Relaxed structures from a DFT study of Sn on N's site at the inversion domain boundary of the type IDB* on (10-10) in AlN (P63mc)

They can include metastable forms and reference structures, such as a clean host or a free molecule. Learned potentials proposed many of the starting structures, and made any amorphous part.

A guest at one site (Al168N167Sn, charge -1), relaxed in r2SCAN:
336
Lattice="9.3213 0 0 0 9.9579 0 0 0 37.7299" pbc="T T T"
Al 3.148 9.909 0.749
Al 6.173 9.909 0.749
N 0 3.014 0.844
N 3.114 3.03 0.82
N 6.208 3.03 0.82
Al 0 4.914 0.833
Al 3.114 4.92 0.834
Al 6.208 4.92 0.834
N 0 8.026 0.822
N 3.127 8.01 0.794
N 6.195 8.01 0.794
Al 0 9.929 0.858
N 1.637 0.544 1.617
N 7.685 0.544 1.617
N 4.661 0.536 1.697
Al 4.661 2.445 1.74
N 1.555 5.536 1.677
N 4.661 5.516 1.743
N 7.766 5.536 1.677
Al 1.566 7.402 1.675
Al 4.661 7.414 1.731
Al 7.755 7.402 1.675
Al 1.561 2.454 1.773
Al 7.761 2.454 1.773
Al 1.832 9.77 3.354
Al 7.489 9.77 3.353
N 4.661 3.025 3.535
N 1.629 3.232 3.491
N 7.693 3.231 3.491
Al 1.598 5.097 3.521
Al 7.723 5.097 3.521
N 1.647 7.878 3.472
N 7.674 7.878 3.472
N 4.661 8.016 3.517
Al 4.661 9.917 3.514
Al 4.661 4.911 3.554
N 3.195 0.544 4.423
N 6.126 0.544 4.423
Al 3.077 2.447 4.421
Al 6.244 2.447 4.421
Sn 0 0.64 4.519
Al 0.001 3.01 4.454
N 3.15 5.531 4.488
N 6.171 5.531 4.488
N 0 5.559 4.467
Al 3.152 7.396 4.457
Al 6.17 7.396 4.457
Al 0 7.64 4.455
N 3.111 8.026 6.246
N 6.21 8.026 6.246
Al 3.085 9.923 6.242
Al 6.236 9.923 6.242
N 3.095 3.008 6.251
N 6.226 3.007 6.251
Al 3.116 4.904 6.272
Al 6.206 4.904 6.272
Al 0 5.081 6.336
N 0 3.224 6.376
N 0 7.876 6.396
Al 0 9.742 6.693
N 4.661 0.514 7.138
Al 1.525 2.439 7.132
Al 4.661 2.424 7.11
Al 7.797 2.439 7.132
Al 4.661 7.444 7.124
N 1.611 5.523 7.183
N 4.661 5.508 7.151
N 7.711 5.523 7.183
Al 1.609 7.406 7.171
Al 7.712 7.406 7.171
N 1.617 0.499 7.307
N 7.705 0.499 7.307
Al 4.661 0.63 9.017
N 4.661 2.554 9.013
Al 1.566 5.611 9.047
Al 4.661 5.62 9.021
Al 7.755 5.611 9.047
N 4.661 7.543 9.022
Al 1.588 0.675 9.125
Al 7.734 0.675 9.125
N 1.556 2.582 9.053
N 7.765 2.582 9.053
N 1.565 7.535 9.061
N 7.757 7.535 9.061
N 0 0.06 9.941
Al 3.118 3.148 9.886
Al 6.203 3.148 9.886
Al 0 3.159 9.892
N 0 5.046 9.917
N 3.121 5.036 9.921
N 6.2 5.036 9.921
Al 0 8.122 9.899
Al 3.115 8.128 9.902
Al 6.206 8.128 9.902
N 3.135 0.055 9.959
N 6.186 0.055 9.959
Al 0 0.661 11.72
Al 3.122 0.661 11.724
Al 6.2 0.661 11.724
N 0 2.558 11.708
N 3.113 2.558 11.706
N 6.209 2.558 11.706
Al 0 5.641 11.7
Al 3.112 5.637 11.701
Al 6.209 5.637 11.701
N 0 7.536 11.712
N 3.112 7.532 11.712
N 6.209 7.532 11.712
N 1.557 0.067 12.609
N 4.661 0.063 12.629
N 7.764 0.067 12.609
Al 1.556 3.146 12.584
Al 4.661 3.148 12.591
Al 7.766 3.146 12.584
N 1.555 5.046 12.596
N 4.661 5.045 12.606
N 7.767 5.046 12.596
Al 1.556 8.124 12.588
Al 4.661 8.123 12.597
Al 7.765 8.124 12.588
Al 1.555 0.658 14.388
Al 4.661 0.659 14.399
Al 7.767 0.658 14.388
N 1.555 2.557 14.389
N 4.661 2.557 14.395
N 7.767 2.557 14.389
Al 1.554 5.636 14.379
Al 4.661 5.636 14.385
Al 7.767 5.636 14.379
N 1.554 7.535 14.391
N 4.661 7.533 14.398
N 7.767 7.535 14.391
N 0 0.066 15.284
N 3.105 0.066 15.29
N 6.216 0.066 15.29
Al 0 3.147 15.271
Al 3.106 3.148 15.275
Al 6.215 3.148 15.275
N 0 5.046 15.279
N 3.106 5.045 15.282
N 6.215 5.045 15.282
Al 0 8.125 15.273
Al 3.106 8.125 15.277
Al 6.215 8.125 15.277
Al 0 0.657 17.066
Al 3.106 0.657 17.07
Al 6.215 0.657 17.07
N 0 2.555 17.07
N 3.107 2.555 17.073
N 6.215 2.555 17.073
Al 0 5.635 17.062
Al 3.107 5.635 17.065
Al 6.215 5.635 17.065
N 0 7.534 17.071
N 3.107 7.534 17.074
N 6.215 7.534 17.074
N 1.552 0.065 17.965
N 4.661 0.065 17.965
N 7.769 0.065 17.965
Al 1.553 3.146 17.957
Al 4.661 3.146 17.957
Al 7.768 3.146 17.957
N 1.553 5.044 17.961
N 4.661 5.044 17.961
N 7.769 5.044 17.961
Al 1.553 8.124 17.958
Al 4.661 8.124 17.958
Al 7.768 8.124 17.958
Al 1.553 0.654 19.749
Al 4.661 0.654 19.749
Al 7.768 0.654 19.749
Al 1.553 5.633 19.747
Al 4.661 5.633 19.747
Al 7.768 5.633 19.747
N 1.553 2.553 19.752
N 4.661 2.553 19.752
N 7.768 2.553 19.752
N 1.553 7.532 19.752
N 4.661 7.532 19.752
N 7.768 7.532 19.752
N 0 0.062 20.643
N 3.107 0.062 20.642
N 6.214 0.062 20.642
Al 0 3.143 20.639
Al 3.107 3.143 20.639
Al 6.214 3.143 20.639
N 0 5.041 20.641
N 3.107 5.041 20.641
N 6.214 5.041 20.641
Al 0 8.122 20.64
Al 3.107 8.122 20.639
Al 6.214 8.122 20.639
Al 0 0.649 22.432
Al 3.107 0.649 22.431
Al 6.214 0.649 22.431
N 0 2.549 22.431
N 3.107 2.549 22.431
N 6.214 2.549 22.431
Al 0 5.628 22.431
Al 3.107 5.628 22.431
Al 6.214 5.628 22.431
N 0 7.528 22.431
N 3.107 7.528 22.431
N 6.214 7.528 22.431
N 1.554 0.058 23.321
N 4.661 0.058 23.321
N 7.768 0.058 23.321
Al 1.554 3.142 23.317
Al 4.661 3.142 23.317
Al 7.768 3.142 23.317
N 1.554 5.037 23.321
N 4.661 5.037 23.321
N 7.768 5.037 23.321
Al 1.554 8.12 23.316
Al 4.661 8.12 23.316
Al 7.768 8.12 23.316
Al 1.554 0.649 25.119
Al 4.661 0.649 25.119
Al 7.768 0.649 25.119
N 1.554 2.537 25.107
N 4.661 2.537 25.107
N 7.768 2.537 25.107
Al 1.554 5.627 25.119
Al 4.661 5.627 25.119
Al 7.768 5.627 25.119
N 1.554 7.516 25.106
N 4.661 7.516 25.107
N 7.768 7.516 25.106
N 0 0.062 25.973
N 3.107 0.062 25.974
N 6.214 0.062 25.974
Al 0 3.123 25.972
Al 3.107 3.122 25.973
Al 6.214 3.122 25.973
N 0 5.042 25.975
N 3.107 5.042 25.975
N 6.214 5.042 25.975
Al 0 8.101 25.971
Al 3.107 8.101 25.972
Al 6.214 8.101 25.972
N 0 3.021 27.845
N 3.107 3.021 27.845
N 6.214 3.021 27.845
N 0 7.999 27.843
N 3.107 7.999 27.844
N 6.214 7.999 27.844
Al 0 4.94 27.855
Al 3.107 4.94 27.856
Al 6.214 4.94 27.856
Al 0 9.919 27.852
Al 3.107 9.919 27.854
Al 6.214 9.919 27.854
N 1.553 0.548 28.709
N 4.661 0.548 28.71
N 7.769 0.548 28.709
Al 1.553 2.436 28.709
Al 4.661 2.436 28.709
Al 7.768 2.436 28.709
N 1.553 5.526 28.713
N 4.661 5.526 28.713
N 7.768 5.526 28.713
Al 1.553 7.414 28.707
Al 4.661 7.415 28.708
Al 7.768 7.414 28.707
N 1.553 3.029 30.499
N 4.661 3.028 30.5
N 7.769 3.029 30.499
Al 1.553 4.924 30.512
Al 4.661 4.924 30.512
Al 7.769 4.924 30.512
N 1.552 8.007 30.497
N 4.661 8.007 30.498
N 7.769 8.007 30.497
Al 1.552 9.903 30.507
Al 4.661 9.903 30.508
Al 7.77 9.903 30.507
N 0 0.539 31.386
N 3.104 0.539 31.381
N 6.217 0.539 31.381
Al 0 2.439 31.399
Al 3.106 2.439 31.397
Al 6.216 2.439 31.397
N 0 5.517 31.392
N 3.106 5.517 31.389
N 6.215 5.517 31.389
Al 0 7.417 31.396
Al 3.106 7.417 31.393
Al 6.216 7.417 31.393
N 0 3.028 33.183
N 3.104 3.028 33.18
N 6.218 3.028 33.18
Al 0 4.926 33.194
Al 3.105 4.925 33.19
Al 6.216 4.925 33.19
N 0 8.006 33.179
N 3.104 8.006 33.174
N 6.217 8.006 33.174
Al 0 9.905 33.186
Al 3.102 9.905 33.178
Al 6.22 9.905 33.178
N 4.661 0.541 34.036
N 1.551 0.538 34.065
N 7.77 0.538 34.065
Al 1.552 2.437 34.088
Al 4.661 2.439 34.077
Al 7.77 2.437 34.088
N 1.554 5.517 34.075
N 4.661 5.516 34.065
N 7.767 5.517 34.075
Al 1.553 7.416 34.082
Al 4.661 7.412 34.067
Al 7.769 7.416 34.082
N 4.661 8.004 35.841
Al 4.661 9.903 35.822
N 1.55 3.028 35.87
N 4.661 3.032 35.856
N 7.771 3.028 35.87
Al 1.553 4.926 35.879
Al 4.661 4.924 35.868
Al 7.768 4.926 35.879
N 1.554 8.007 35.862
N 7.767 8.007 35.862
Al 1.549 9.908 35.869
Al 7.772 9.908 35.869
N 3.125 0.545 36.699
N 6.196 0.545 36.699
N 0 0.537 36.757
Al 0 2.431 36.787
Al 3.11 2.442 36.769
Al 6.212 2.442 36.769
N 0 5.519 36.759
N 3.113 5.514 36.755
N 6.209 5.514 36.755
Al 0 7.423 36.771
Al 3.115 7.41 36.752
Al 6.207 7.41 36.752

A guest at one site (Al168N167Sn, charge -1), relaxed in r2SCAN:
336
Lattice="9.3213 0 0 0 9.9579 0 0 0 37.7299" pbc="T T T"
N 3.161 3.048 0.688
N 9.267 3.048 0.688
N 6.214 3.037 0.848
N 3.163 8.044 0.805
N 6.214 8.027 0.837
N 9.264 8.044 0.805
Al 3.158 9.911 0.799
Al 9.269 9.911 0.799
Al 6.214 4.928 0.868
Al 0.028 4.957 0.857
Al 3.079 4.957 0.857
Al 6.214 9.939 0.853
Al 1.553 2.309 1.36
N 1.553 0.424 1.615
N 1.553 5.742 1.648
Al 4.669 7.421 1.748
Al 7.759 7.42 1.748
Al 1.553 7.608 1.688
N 4.661 0.575 1.753
N 7.766 0.576 1.753
Al 4.632 2.483 1.772
Al 7.795 2.483 1.772
N 4.652 5.517 1.76
N 7.776 5.517 1.76
Sn 1.553 3.157 3.526
N 4.705 8.045 3.523
N 7.723 8.045 3.523
N 1.553 8.073 3.55
Al 4.705 9.912 3.545
Al 7.723 9.912 3.545
Al 1.553 0.189 3.556
N 4.747 3.054 3.589
N 7.681 3.054 3.589
Al 4.632 4.962 3.586
Al 7.796 4.962 3.586
Al 1.553 5.528 3.556
N 3.202 0.422 4.54
N 9.226 0.422 4.54
N 6.214 0.568 4.492
Al 6.214 2.465 4.492
N 6.214 5.534 4.474
N 3.183 5.743 4.518
N 9.244 5.743 4.518
Al 6.214 7.416 4.452
Al 3.153 7.608 4.488
Al 9.274 7.608 4.488
Al 3.392 2.307 4.661
Al 9.035 2.307 4.661
Al 3.116 4.956 6.24
Al 9.312 4.956 6.24
N 6.214 3.049 6.313
Al 6.214 4.947 6.271
N 3.107 8.045 6.336
N 6.214 8.029 6.263
N 9.32 8.045 6.336
Al 3.121 9.902 6.347
Al 6.214 9.918 6.286
Al 9.307 9.902 6.347
N 3.194 3.059 6.398
N 9.234 3.059 6.398
Al 1.553 2.491 7.119
N 1.553 5.499 7.139
Al 1.553 7.416 7.144
Al 4.668 7.43 7.144
Al 7.759 7.43 7.144
N 4.68 0.545 7.195
N 7.747 0.545 7.195
N 1.553 0.568 7.156
Al 4.704 2.471 7.24
Al 7.723 2.471 7.24
N 4.668 5.524 7.158
N 7.759 5.524 7.158
Al 1.553 0.654 9.026
N 1.553 2.563 9.039
Al 1.553 5.588 9.013
Al 4.662 5.609 9.024
Al 7.765 5.609 9.024
N 1.553 7.509 9.035
N 4.664 7.529 9.039
N 7.763 7.529 9.039
Al 4.668 0.616 9.061
Al 7.76 0.616 9.061
N 4.678 2.532 9.107
N 7.749 2.532 9.107
N 0.008 0.04 9.909
N 3.098 0.04 9.909
N 6.214 0.029 9.936
Al 0.002 3.134 9.897
Al 3.105 3.134 9.897
Al 6.214 3.138 9.943
N 3.109 5.021 9.903
N 6.214 5.025 9.915
N 9.318 5.021 9.903
Al 0.004 8.106 9.881
Al 3.102 8.106 9.881
Al 6.214 8.103 9.897
Al 0.003 0.643 11.693
Al 3.103 0.643 11.693
Al 6.214 0.643 11.71
N 0.003 2.54 11.708
N 3.104 2.54 11.708
N 6.214 2.539 11.736
Al 0 5.624 11.686
Al 3.106 5.624 11.686
Al 6.214 5.624 11.697
N 0 7.52 11.695
N 3.107 7.52 11.695
N 6.214 7.517 11.706
N 1.553 0.05 12.592
N 4.656 0.05 12.595
N 7.772 0.05 12.595
Al 1.553 3.132 12.585
Al 4.654 3.131 12.592
Al 7.773 3.131 12.592
N 1.553 5.032 12.587
N 4.657 5.031 12.59
N 7.77 5.031 12.59
Al 1.553 8.108 12.576
Al 4.658 8.109 12.579
Al 7.77 8.109 12.579
Al 1.553 0.644 14.373
Al 4.658 0.644 14.376
Al 7.77 0.644 14.376
N 1.553 2.543 14.386
N 4.657 2.542 14.391
N 7.77 2.542 14.391
Al 1.553 5.624 14.369
Al 4.659 5.624 14.372
Al 7.769 5.624 14.372
N 1.553 7.522 14.379
N 4.659 7.522 14.381
N 7.768 7.522 14.381
N 0.001 0.053 15.274
N 3.105 0.053 15.274
N 6.214 0.054 15.272
Al 0.001 3.135 15.27
Al 3.105 3.135 15.27
Al 6.214 3.134 15.268
N 0.001 5.033 15.271
N 3.106 5.033 15.271
N 6.214 5.033 15.27
Al 0.001 8.113 15.264
Al 3.106 8.113 15.264
Al 6.214 8.113 15.263
Al 0 0.646 17.057
Al 3.106 0.646 17.057
Al 6.214 0.646 17.055
N 0 2.545 17.065
N 3.106 2.545 17.065
N 6.214 2.545 17.064
Al 0 5.625 17.055
Al 3.106 5.625 17.055
Al 6.214 5.625 17.054
N 0 7.524 17.061
N 3.106 7.524 17.061
N 6.214 7.524 17.061
Al 4.66 3.136 17.949
Al 7.767 3.136 17.949
Al 1.553 8.115 17.948
Al 4.66 8.115 17.947
Al 7.767 8.115 17.947
N 1.553 0.055 17.953
N 4.66 0.055 17.952
N 7.767 0.055 17.952
Al 1.553 3.136 17.951
N 1.553 5.035 17.952
N 4.66 5.035 17.951
N 7.767 5.035 17.951
Al 1.553 0.647 19.739
Al 4.66 0.647 19.738
Al 7.767 0.647 19.738
N 1.553 2.545 19.743
N 4.66 2.545 19.742
N 7.767 2.545 19.742
Al 1.553 5.626 19.738
Al 4.66 5.626 19.737
Al 7.767 5.626 19.737
N 1.553 7.524 19.742
N 4.66 7.524 19.741
N 7.767 7.524 19.741
N -0.001 0.056 20.632
N 3.107 0.056 20.632
N 6.214 0.056 20.632
Al -0.001 3.137 20.63
Al 3.107 3.137 20.63
Al 6.214 3.137 20.63
N -0.001 5.035 20.631
N 3.107 5.035 20.631
N 6.214 5.035 20.631
Al -0.001 8.115 20.63
Al 3.107 8.115 20.63
Al 6.214 8.115 20.63
Al -0.001 0.645 22.422
Al 3.107 0.645 22.422
Al 6.214 0.645 22.422
N -0.001 2.545 22.421
N 3.107 2.545 22.421
N 6.214 2.545 22.421
Al -0.001 5.624 22.422
Al 3.107 5.624 22.422
Al 6.214 5.624 22.422
N -0.001 7.524 22.421
N 3.107 7.524 22.421
N 6.214 7.524 22.421
N 1.553 0.055 23.311
N 4.66 0.055 23.311
N 7.767 0.055 23.311
Al 1.553 3.138 23.307
Al 4.66 3.138 23.307
Al 7.767 3.138 23.307
N 1.553 5.034 23.311
N 4.66 5.034 23.311
N 7.767 5.034 23.311
Al 1.553 8.117 23.308
Al 4.66 8.117 23.308
Al 7.767 8.117 23.308
Al 1.553 0.647 25.11
Al 4.66 0.647 25.11
Al 7.767 0.647 25.11
N 1.553 2.536 25.096
N 4.66 2.536 25.097
N 7.767 2.536 25.097
Al 1.553 5.627 25.109
Al 4.66 5.627 25.11
Al 7.767 5.627 25.11
N 1.553 7.515 25.097
N 4.66 7.515 25.098
N 7.767 7.515 25.098
N 0 0.062 25.965
N 3.106 0.062 25.965
N 6.214 0.062 25.965
Al 0 3.123 25.962
Al 3.106 3.123 25.962
Al 6.214 3.123 25.962
N 0 5.042 25.965
N 3.106 5.042 25.965
N 6.214 5.042 25.965
Al 0 8.1 25.964
Al 3.106 8.1 25.964
Al 6.214 8.1 25.964
N 0.001 3.022 27.833
N 3.105 3.022 27.833
N 6.214 3.022 27.833
Al 0 4.942 27.846
Al 3.106 4.942 27.846
Al 6.214 4.942 27.846
N 0 8.001 27.837
N 3.106 8.001 27.837
N 6.214 8.001 27.837
Al 0 9.92 27.846
Al 3.106 9.92 27.846
Al 6.214 9.92 27.846
N 1.553 0.55 28.704
N 4.66 0.55 28.701
N 7.768 0.55 28.701
Al 1.553 2.438 28.699
Al 4.659 2.438 28.695
Al 7.768 2.438 28.695
N 1.553 5.529 28.705
N 4.66 5.529 28.703
N 7.768 5.529 28.703
Al 1.553 7.417 28.704
Al 4.66 7.417 28.702
Al 7.768 7.417 28.702
N 1.553 3.034 30.487
N 4.658 3.034 30.481
N 7.769 3.034 30.481
Al 1.553 4.93 30.507
Al 4.66 4.93 30.503
Al 7.768 4.93 30.503
N 1.553 8.012 30.494
N 4.659 8.012 30.491
N 7.769 8.012 30.491
Al 1.553 9.908 30.505
Al 4.659 9.907 30.501
Al 7.768 9.907 30.501
N 3.107 0.544 31.38
N 6.214 0.544 31.373
N 9.32 0.545 31.38
Al 3.108 2.445 31.383
Al 6.214 2.444 31.371
Al 9.32 2.445 31.383
N 3.107 5.524 31.384
N 6.214 5.525 31.379
N 9.32 5.524 31.384
Al 0 7.424 31.395
Al 3.107 7.424 31.395
Al 6.214 7.423 31.389
N 6.214 3.04 33.142
N 3.111 3.037 33.162
N 9.317 3.037 33.162
Al 3.108 4.937 33.189
Al 6.214 4.937 33.182
Al 9.319 4.937 33.189
N -0.001 8.015 33.178
N 3.107 8.015 33.178
N 6.214 8.014 33.169
Al 3.108 9.913 33.183
Al 6.214 9.91 33.173
Al 9.319 9.913 33.183
N 1.553 0.546 34.06
N 4.667 0.547 34.057
N 7.761 0.547 34.057
Al 1.553 2.446 34.054
Al 4.675 2.448 34.051
Al 7.753 2.448 34.051
N 1.553 5.529 34.068
N 4.664 5.529 34.069
N 7.764 5.529 34.069
Al 1.553 7.427 34.086
Al 4.663 7.425 34.08
Al 7.764 7.425 34.08
N 1.553 3.04 35.825
N 4.695 3.048 35.814
N 7.732 3.048 35.814
Al 1.553 4.943 35.877
Al 4.667 4.943 35.879
Al 7.761 4.943 35.879
N 1.553 8.02 35.87
N 4.669 8.018 35.858
N 7.759 8.018 35.858
Al 1.553 9.918 35.869
Al 4.673 9.915 35.861
Al 7.755 9.915 35.861
N 3.121 0.558 36.726
N 9.307 0.558 36.726
Al 3.147 2.458 36.677
Al 9.281 2.458 36.677
N 6.214 0.554 36.769
Al 6.214 2.46 36.784
N 3.111 5.532 36.755
N 6.214 5.53 36.784
N 9.316 5.532 36.755
Al 3.115 7.423 36.769
Al 6.214 7.43 36.784
Al 9.312 7.423 36.769

A guest at one site (Al168N167Sn, charge -1), relaxed in r2SCAN:
336
Lattice="9.3213 0 0 0 9.9579 0 0 0 37.7299" pbc="T T T"
Sn 0 3.155 0.83
N 3.151 8.041 0.833
N 6.17 8.041 0.833
Al 0 0.187 0.861
N 3.195 3.051 0.896
N 6.126 3.051 0.896
Al 3.079 4.958 0.895
Al 6.242 4.958 0.895
Al 0 5.526 0.864
N 0 8.069 0.86
Al 3.151 9.908 0.852
Al 6.17 9.908 0.852
N 1.648 0.423 1.848
N 7.673 0.423 1.848
N 4.66 0.564 1.8
Al 4.66 2.464 1.805
N 4.66 5.531 1.787
N 1.631 5.739 1.829
N 7.69 5.739 1.829
Al 4.66 7.416 1.767
Al 1.6 7.604 1.802
Al 7.721 7.604 1.802
Al 1.838 2.31 1.97
Al 7.482 2.31 1.97
Al 1.561 4.957 3.547
Al 7.759 4.957 3.547
N 4.66 3.038 3.624
Al 4.66 4.948 3.581
N 1.555 8.039 3.646
N 4.66 8.019 3.578
N 7.766 8.039 3.646
Al 1.567 9.905 3.647
Al 4.66 9.918 3.588
Al 7.754 9.905 3.647
N 1.639 3.044 3.707
N 7.682 3.044 3.707
N 0 0.568 4.499
N 3.128 0.552 4.528
N 6.193 0.552 4.528
Al 0 2.468 4.456
N 0 5.513 4.474
N 3.114 5.53 4.5
N 6.207 5.53 4.5
Al 0 7.41 4.481
Al 3.114 7.417 4.481
Al 6.207 7.417 4.481
Al 3.149 2.448 4.57
Al 6.172 2.448 4.57
N 0 3.04 6.292
Al 0 4.925 6.267
Al 3.109 4.937 6.287
Al 6.211 4.937 6.287
N 0 8.023 6.288
N 3.112 8.018 6.293
N 6.209 8.018 6.293
Al 0 9.916 6.286
Al 3.115 9.904 6.307
Al 6.206 9.904 6.307
N 3.125 3.049 6.352
N 6.196 3.049 6.352
Al 1.553 7.432 7.139
Al 7.768 7.432 7.139
N 1.554 0.533 7.163
N 4.66 0.53 7.188
N 7.767 0.533 7.163
Al 1.549 2.457 7.152
Al 4.66 2.454 7.202
Al 7.772 2.456 7.152
N 1.549 5.514 7.151
N 4.66 5.519 7.165
N 7.772 5.514 7.151
Al 4.66 7.431 7.15
Al 1.553 0.628 9.031
Al 7.768 0.628 9.031
N 1.551 2.545 9.042
N 7.769 2.545 9.042
Al 1.552 5.607 9.02
Al 4.66 5.609 9.029
Al 7.769 5.607 9.02
N 1.553 7.526 9.03
N 4.66 7.529 9.04
N 7.767 7.526 9.03
Al 4.66 0.62 9.051
N 4.66 2.537 9.075
N 0 0.041 9.904
N 3.102 0.039 9.911
N 6.219 0.039 9.911
Al 0 3.133 9.888
Al 3.102 3.133 9.895
Al 6.219 3.133 9.895
N 0 5.022 9.899
N 3.105 5.022 9.901
N 6.216 5.022 9.901
Al 0 8.11 9.88
Al 3.104 8.109 9.885
Al 6.217 8.109 9.885
Al 0 0.644 11.687
Al 3.104 0.645 11.692
Al 6.216 0.645 11.692
N 0 2.541 11.695
N 3.104 2.541 11.7
N 6.217 2.541 11.7
Al 0 5.624 11.683
Al 3.106 5.623 11.685
Al 6.215 5.623 11.685
N 0 7.52 11.688
N 3.106 7.519 11.692
N 6.215 7.519 11.692
N 1.552 0.051 12.584
N 4.66 0.052 12.582
N 7.769 0.051 12.584
Al 1.551 3.132 12.578
Al 4.66 3.131 12.576
Al 7.769 3.132 12.577
N 1.552 5.031 12.58
N 4.66 5.031 12.579
N 7.769 5.031 12.58
Al 1.552 8.109 12.573
Al 4.66 8.109 12.572
Al 7.769 8.109 12.573
Al 1.553 0.644 14.367
Al 4.66 0.644 14.366
Al 7.768 0.644 14.367
N 1.553 2.543 14.375
N 4.66 2.543 14.373
N 7.768 2.543 14.375
Al 1.553 5.624 14.364
Al 4.66 5.623 14.364
Al 7.768 5.624 14.364
N 1.553 7.522 14.371
N 4.66 7.522 14.371
N 7.768 7.522 14.371
N 0 0.053 15.263
N 3.107 0.054 15.262
N 6.214 0.054 15.262
Al 0 3.134 15.26
Al 3.107 3.134 15.258
Al 6.214 3.134 15.258
N 0 5.033 15.261
N 3.107 5.033 15.26
N 6.214 5.033 15.26
Al 0 8.113 15.257
Al 3.107 8.113 15.257
Al 6.214 8.113 15.257
Al 0 0.645 17.048
Al 3.107 0.645 17.047
Al 6.214 0.645 17.047
Al 0 5.625 17.047
Al 3.107 5.625 17.046
Al 6.214 5.625 17.046
N 0 2.544 17.053
N 3.107 2.544 17.052
N 6.214 2.544 17.052
N 0 7.523 17.051
N 3.107 7.523 17.051
N 6.214 7.523 17.051
N 1.554 0.055 17.941
N 4.66 0.055 17.941
N 7.767 0.055 17.941
Al 1.554 3.135 17.94
Al 4.66 3.135 17.94
Al 7.767 3.135 17.94
N 1.553 5.034 17.94
N 4.66 5.034 17.94
N 7.767 5.034 17.94
Al 1.553 8.114 17.94
Al 4.66 8.114 17.94
Al 7.767 8.114 17.94
Al 1.553 0.645 19.73
Al 4.66 0.645 19.73
Al 7.767 0.645 19.73
N 1.553 2.544 19.73
N 4.66 2.544 19.73
N 7.767 2.544 19.73
Al 1.553 5.624 19.729
Al 4.66 5.624 19.729
Al 7.767 5.624 19.729
N 1.553 7.523 19.73
N 4.66 7.523 19.73
N 7.767 7.523 19.73
N 0 0.054 20.62
N 3.107 0.054 20.62
N 6.214 0.054 20.62
Al 0 3.135 20.621
Al 3.107 3.135 20.621
Al 6.214 3.135 20.621
N 0 5.033 20.619
N 3.107 5.033 20.62
N 6.214 5.033 20.62
Al 0 8.114 20.621
Al 3.107 8.114 20.622
Al 6.214 8.114 20.622
Al 0 0.643 22.413
Al 3.107 0.643 22.414
Al 6.214 0.643 22.414
N 0 2.543 22.408
N 3.107 2.543 22.409
N 6.214 2.543 22.409
Al 0 5.622 22.413
Al 3.107 5.622 22.413
Al 6.214 5.622 22.413
N 0 7.522 22.41
N 3.107 7.522 22.41
N 6.214 7.522 22.41
N 1.553 0.053 23.299
N 4.66 0.053 23.299
N 7.768 0.053 23.299
Al 1.553 3.136 23.298
Al 4.66 3.136 23.297
Al 7.768 3.136 23.298
N 1.553 5.032 23.299
N 4.66 5.032 23.299
N 7.768 5.032 23.299
Al 1.553 8.115 23.3
Al 4.66 8.115 23.3
Al 7.768 8.115 23.3
Al 1.553 0.644 25.101
Al 4.66 0.644 25.101
Al 7.768 0.644 25.101
N 1.552 2.533 25.084
N 4.66 2.533 25.084
N 7.769 2.533 25.084
Al 1.553 5.624 25.101
Al 4.66 5.624 25.101
Al 7.768 5.624 25.101
N 1.552 7.512 25.087
N 4.66 7.512 25.087
N 7.768 7.512 25.087
Al 3.106 3.121 25.95
Al 6.215 3.121 25.95
N 0 0.058 25.955
N 3.106 0.058 25.952
N 6.214 0.058 25.952
Al 0 3.12 25.954
N 0 5.039 25.955
N 3.107 5.04 25.952
N 6.214 5.04 25.952
Al 0 8.097 25.958
Al 3.106 8.097 25.956
Al 6.215 8.097 25.956
N 0 3.019 27.822
N 3.105 3.019 27.816
N 6.216 3.019 27.816
Al 0 4.939 27.841
Al 3.106 4.939 27.837
Al 6.215 4.939 27.837
N 0 7.998 27.828
N 3.105 7.997 27.826
N 6.215 7.997 27.826
Al 0 9.917 27.84
Al 3.106 9.916 27.836
Al 6.215 9.916 27.836
N 1.554 0.547 28.692
N 4.66 0.547 28.685
N 7.767 0.547 28.692
Al 1.554 2.436 28.686
Al 4.66 2.435 28.674
Al 7.766 2.436 28.686
N 1.554 5.526 28.696
N 4.66 5.527 28.69
N 7.767 5.526 28.696
Al 1.553 7.415 28.698
Al 4.66 7.414 28.692
Al 7.768 7.415 28.698
N 4.66 3.035 30.449
N 1.557 3.032 30.47
N 7.763 3.032 30.47
Al 1.555 4.929 30.502
Al 4.66 4.93 30.495
Al 7.766 4.929 30.502
N 1.554 8.01 30.487
N 4.66 8.009 30.477
N 7.767 8.01 30.487
Al 1.555 9.905 30.497
Al 4.66 9.903 30.486
Al 7.766 9.905 30.497
N 0 0.542 31.369
N 3.113 0.543 31.365
N 6.207 0.543 31.365
Al 0 2.443 31.361
Al 3.122 2.445 31.358
Al 6.199 2.445 31.358
N 0 5.525 31.376
N 3.111 5.525 31.377
N 6.21 5.525 31.377
Al 0 7.424 31.394
Al 3.11 7.422 31.387
Al 6.211 7.422 31.387
N 0 3.035 33.133
N 3.142 3.043 33.122
N 6.179 3.043 33.122
Al 0 4.939 33.186
Al 3.113 4.939 33.188
Al 6.207 4.939 33.188
N 0 8.016 33.179
N 3.116 8.013 33.166
N 6.205 8.013 33.166
Al 0 9.913 33.178
Al 3.119 9.91 33.17
Al 6.201 9.91 33.17
N 1.567 0.554 34.034
N 7.753 0.554 34.034
Al 1.594 2.455 33.984
Al 7.727 2.455 33.984
N 4.66 0.55 34.077
Al 4.66 2.457 34.092
N 1.558 5.528 34.064
N 4.66 5.526 34.093
N 7.763 5.528 34.064
Al 1.562 7.42 34.078
Al 4.66 7.426 34.093
Al 7.759 7.42 34.078
N 1.608 3.044 35.724
N 7.713 3.044 35.724
N 1.611 8.04 35.843
N 7.71 8.04 35.843
Al 1.605 9.907 35.837
Al 7.716 9.907 35.837
N 4.66 3.034 35.886
Al 4.66 4.924 35.907
Al 1.525 4.953 35.897
Al 7.796 4.953 35.897
N 4.66 8.023 35.876
Al 4.66 9.935 35.892
Al 0 2.306 36.395
N 0 0.421 36.652
N 0 5.74 36.687
Al 0 7.606 36.727
N 3.108 0.572 36.792
N 6.213 0.572 36.792
Al 3.079 2.48 36.81
Al 6.242 2.48 36.81
N 3.099 5.514 36.8
N 6.222 5.514 36.8
Al 3.115 7.418 36.788
Al 6.205 7.418 36.788
